Relaxed structures: Fm-3m VN(100) on R-3m Ba3P2O8(0001)

10 cells of VN(100) on 3 of Ba3P2O8(0001), with [01-1] along [1-210]; the film is strained by −0.1% and −3.8% in the plane and +1.3% along its normal. The learned potential PET-MAD placed the film on the substrate, for up to three pairs of terminations. DFT then relaxed up to 6 Å on each side of the interface, with the rest of the substrate held and the rest of the film rigid, and the same atoms of each slab alone.

The interface (27 Ba, 60 N, 72 O, 18 P and 60 V atoms), relaxed in r2SCAN+rVV10:
237
Lattice="5.575 0 0 -2.7875 14.4844 0 0 0 46.08" pbc="T T F"
Ba 0.001 -0.001 6.892
Ba 2.788 4.827 6.892
Ba 0.001 9.655 6.892
O 2.78 0.162 7.319
O 1.535 2.341 7.326
O 4.044 2.331 7.327
O -0.008 4.99 7.319
O -1.253 7.17 7.326
O 1.256 7.159 7.327
O 2.78 9.818 7.319
O -1.531 11.987 7.327
O 1.535 11.998 7.326
P 2.786 1.609 7.862
P -0.002 6.437 7.862
P 2.786 11.265 7.862
O 2.785 1.602 9.405
Ba 0.001 3.222 9.363
O 2.788 4.827 9.417
O -0.003 6.43 9.405
Ba 2.788 8.05 9.363
O 0.001 9.655 9.417
O 2.785 11.258 9.405
Ba 0.001 12.879 9.363
O -2.787 14.483 9.417
P 0 0 10.957
P 2.788 4.828 10.957
P 0 9.656 10.957
O 0 1.455 11.479
O 1.528 4.101 11.479
O 4.047 4.101 11.479
O 2.787 6.283 11.479
O -1.26 8.929 11.479
O 1.26 8.929 11.479
O 0 11.111 11.479
O -1.528 13.757 11.479
O 1.528 13.757 11.479
Ba 2.787 1.609 12.019
Ba 0 6.438 12.019
Ba 2.787 11.266 12.019
Ba 0 3.219 13.745
Ba 2.787 8.047 13.745
Ba 0 12.875 13.745
O 1.26 0.727 14.285
O 4.315 0.727 14.285
O 2.787 3.373 14.285
O 1.528 5.556 14.285
O 4.047 5.556 14.285
O 0 8.201 14.285
O -1.26 10.384 14.285
O 1.26 10.384 14.285
O 2.787 13.03 14.285
P 0 0 14.815
P 2.787 4.828 14.815
P 0 9.656 14.815
O 0 0 16.349
O 2.787 4.828 16.349
O 0 9.656 16.349
Ba 2.787 1.609 16.366
O 0 3.219 16.382
Ba 0 6.438 16.366
O 2.787 8.047 16.382
Ba 2.787 11.266 16.366
O 0 12.875 16.382
P 0 3.219 17.916
P 2.787 8.047 17.916
P 0 12.875 17.916
O 1.26 2.491 18.446
O 4.315 2.491 18.446
O 0 4.673 18.446
O 1.528 7.319 18.446
O 4.047 7.319 18.446
O 2.787 9.502 18.446
O -1.26 12.148 18.446
O 1.26 12.148 18.446
O 0 14.33 18.446
Ba 0 0 18.986
Ba 2.787 4.828 18.986
Ba 0 9.656 18.986
Ba 2.787 1.609 20.712
Ba 0 6.438 20.712
Ba 2.787 11.266 20.712
O -0.001 1.746 21.224
O 2.788 6.591 21.202
O -1.522 8.783 21.235
O 1.523 8.783 21.233
O 0.001 11.433 21.21
O 1.265 3.934 21.255
O 4.308 3.934 21.251
O -1.266 13.622 21.278
O 1.267 13.622 21.282
P 2.788 8.045 21.737
P -0.002 3.2 21.757
P 0 12.878 21.771
O -0.005 3.157 23.294
O 0 6.363 23.321
O 2.786 8.01 23.272
O -0.002 12.81 23.308
Ba 0.005 0.056 23.432
Ba 2.788 4.88 23.368
Ba 0.003 9.712 23.361
O 2.784 11.224 23.376
O 2.773 1.449 23.475
P 0.001 6.454 24.863
P 2.789 11.253 24.92
P 2.786 1.616 25.012
O 0.001 7.92 25.331
O 2.788 3.11 25.403
O 1.258 5.753 25.43
O 4.318 5.753 25.43
O 2.79 12.713 25.437
O -1.528 10.535 25.463
O 1.533 10.535 25.469
O 1.532 0.937 25.63
O 4.046 0.936 25.61
Ba -0.001 3.279 25.813
Ba 2.788 8.053 25.791
Ba 0.003 12.864 25.822
N 2.795 2.47 28.606
N 0.002 5.278 28.559
N 2.79 5.466 28.574
N 0.002 8.284 28.606
N 2.798 11.117 28.622
N 0.004 11.238 28.627
N 0.003 14.009 28.646
N 2.786 14.092 28.607
N 0.005 2.512 28.68
N 2.789 8.261 28.728
V 1.417 1.021 28.848
V 4.164 1.011 28.858
V 1.504 3.982 28.903
V 4.073 3.981 28.903
V -1.295 6.767 28.891
V 1.302 6.764 28.894
V -1.336 9.76 28.906
V 1.356 9.758 28.902
V -1.506 12.61 28.934
V 1.509 12.591 28.935
V 0.071 2.446 30.668
V 2.765 2.47 30.721
V 2.809 5.32 30.697
V -0.018 5.431 30.67
V 0.025 8.288 30.732
V 2.731 8.283 30.708
V 0.016 11.095 30.716
V 2.782 11.243 30.74
V 2.798 14.012 30.721
V -0.004 14.145 30.687
N 1.385 1.01 30.84
N 4.211 1.042 30.831
N 1.377 3.944 30.846
N 4.217 3.905 30.835
N 1.408 6.803 30.844
N 4.158 6.84 30.83
N -1.42 9.717 30.857
N 1.421 9.74 30.871
N -1.341 12.613 30.874
N 1.347 12.635 30.876
N -0.044 5.374 32.84
N 0.039 2.513 32.864
N 2.769 2.486 32.881
N 2.824 5.359 32.859
N 2.782 8.192 32.884
N 0.025 8.297 32.881
N 0.012 11.082 32.887
N 2.797 11.249 32.883
N 2.779 14.011 32.877
N -0.004 14.16 32.88
V 1.277 1.024 33.046
V 4.258 1.065 33.041
V 4.21 3.853 33.027
V 1.37 4.036 33.041
V 1.365 6.738 33.044
V 4.237 6.849 33.029
V -1.494 9.703 33.034
V 1.544 9.713 33.043
V -1.261 12.619 33.036
V 1.261 12.633 33.037
N 1.398 1.034 34.985
N 4.185 1.034 34.985
V 0.004 2.482 34.985
V 2.792 2.482 34.985
N 1.398 3.931 34.985
N 4.185 3.931 34.985
V 0.004 5.379 34.985
V 2.791 5.379 34.985
N 1.398 6.828 34.985
N 4.185 6.828 34.985
V 0.004 8.276 34.985
V 2.791 8.276 34.985
N -1.39 9.725 34.985
N 1.398 9.725 34.985
V 0.004 11.173 34.985
V 2.791 11.173 34.985
N -1.39 12.621 34.985
N 1.398 12.621 34.985
V 0.004 14.07 34.985
V 2.791 14.07 34.985
N 0.005 2.478 37.031
N 2.793 2.478 37.031
N 0.005 5.375 37.031
N 2.793 5.375 37.031
N 0.005 8.272 37.031
N 2.793 8.272 37.031
N 0.005 11.169 37.031
N 2.793 11.169 37.031
N 0.005 14.066 37.031
N 2.793 14.066 37.031
V 1.397 1.03 37.173
V 4.184 1.03 37.173
V 1.397 3.926 37.173
V 4.184 3.926 37.173
V 1.397 6.823 37.173
V 4.184 6.823 37.173
V -1.391 9.72 37.173
V 1.397 9.72 37.173
V -1.391 12.617 37.173
V 1.397 12.617 37.173
V 0.005 2.482 38.976
V 2.792 2.482 38.976
V 0.005 5.379 38.976
V 2.792 5.379 38.976
V 0.005 8.276 38.976
V 2.792 8.276 38.976
V 0.005 11.173 38.976
V 2.792 11.173 38.976
V 0.005 14.07 38.976
V 2.792 14.07 38.976
N 1.402 1.035 39.244
N 4.189 1.035 39.244
N 1.402 3.932 39.244
N 4.189 3.932 39.244
N 1.402 6.829 39.244
N 4.189 6.829 39.244
N -1.386 9.726 39.244
N 1.402 9.726 39.244
N -1.386 12.623 39.244
N 1.402 12.623 39.244

The strained slab of Fm-3m VN(100) alone (60 N and 60 V atoms), relaxed in r2SCAN+rVV10:
120
Lattice="5.575 0 0 -2.7875 14.4844 0 0 0 24" pbc="T T F"
N 0.006 2.333 6.638
N 2.79 2.331 6.643
N -0.013 5.226 6.697
N 2.813 5.232 6.699
N 0.016 8.138 6.663
N 2.779 8.134 6.662
N 0.018 11.023 6.658
N 2.78 11.029 6.672
N -0.015 13.93 6.685
N 2.808 13.922 6.698
V 1.395 0.92 6.942
V 4.189 3.734 6.947
V 1.398 9.58 6.932
V 4.187 0.877 6.967
V 1.397 3.795 6.965
V 1.398 6.638 6.969
V 4.184 6.743 6.963
V -1.39 9.587 6.968
V -1.38 12.419 6.966
V 1.39 12.523 6.97
V 2.823 2.299 8.761
V 0.027 2.376 8.76
V 0.13 5.206 8.79
V 2.676 5.256 8.79
V 2.828 8.104 8.77
V -0.072 8.171 8.769
V -0.078 10.982 8.773
V 2.844 11.033 8.781
V 0.12 13.95 8.794
V 2.686 13.909 8.8
N 1.396 0.859 8.869
N 4.225 0.949 8.935
N 1.44 3.718 8.932
N 4.184 3.82 8.874
N 4.196 6.619 8.895
N 1.368 6.768 8.92
N -1.431 9.567 8.946
N 1.396 9.579 8.859
N 1.376 12.388 8.912
N -1.378 12.539 8.897
N 2.802 2.257 10.924
N 0.017 2.417 10.922
N 0.011 5.154 10.921
N 2.789 5.308 10.922
N 2.783 8.055 10.925
N -0.007 8.211 10.925
N -0.009 10.943 10.922
N 2.788 11.101 10.926
N 2.789 13.849 10.924
N 0.016 14.006 10.921
V 1.286 0.886 11.077
V 4.327 0.901 11.09
V 1.536 3.778 11.086
V 4.074 3.787 11.075
V -1.272 6.677 11.067
V 1.265 6.691 11.074
V -1.532 9.575 11.096
V 1.505 9.581 11.082
V -1.263 12.487 11.066
V 1.265 12.461 11.071
N 1.399 0.888 13.026
N 4.187 0.888 13.026
V 0.005 2.336 13.026
V 2.793 2.336 13.026
N 1.399 3.785 13.026
N 4.187 3.785 13.026
V 0.005 5.233 13.026
V 2.793 5.233 13.026
N 1.399 6.681 13.026
N 4.187 6.681 13.026
V 0.005 8.13 13.026
V 2.793 8.13 13.026
N -1.388 9.578 13.026
N 1.399 9.578 13.026
V 0.005 11.027 13.026
V 2.793 11.027 13.026
N -1.388 12.475 13.026
N 1.399 12.475 13.026
V 0.005 13.924 13.026
V 2.793 13.924 13.026
N 0.007 2.332 15.072
N 2.795 2.332 15.072
N 0.007 5.229 15.072
N 2.794 5.229 15.072
N 0.007 8.126 15.072
N 2.795 8.126 15.072
N 0.007 11.023 15.072
N 2.794 11.023 15.072
N 0.007 13.92 15.072
N 2.795 13.92 15.072
V 1.398 0.883 15.214
V 4.186 0.883 15.214
V 1.398 3.78 15.214
V 4.186 3.78 15.214
V 1.398 6.677 15.214
V 4.186 6.677 15.214
V -1.389 9.574 15.214
V 1.398 9.574 15.214
V -1.389 12.471 15.214
V 1.398 12.471 15.214
V 0.006 2.336 17.017
V 2.794 2.336 17.017
V 0.006 5.233 17.017
V 2.794 5.233 17.017
V 0.006 8.13 17.017
V 2.794 8.13 17.017
V 0.006 11.027 17.017
V 2.794 11.027 17.017
V 0.006 13.924 17.017
V 2.794 13.924 17.017
N 1.403 0.889 17.285
N 4.191 0.889 17.285
N 1.403 3.786 17.285
N 4.191 3.786 17.285
N 1.403 6.683 17.285
N 4.191 6.683 17.285
N -1.384 9.58 17.285
N 1.403 9.58 17.285
N -1.384 12.477 17.285
N 1.403 12.477 17.285
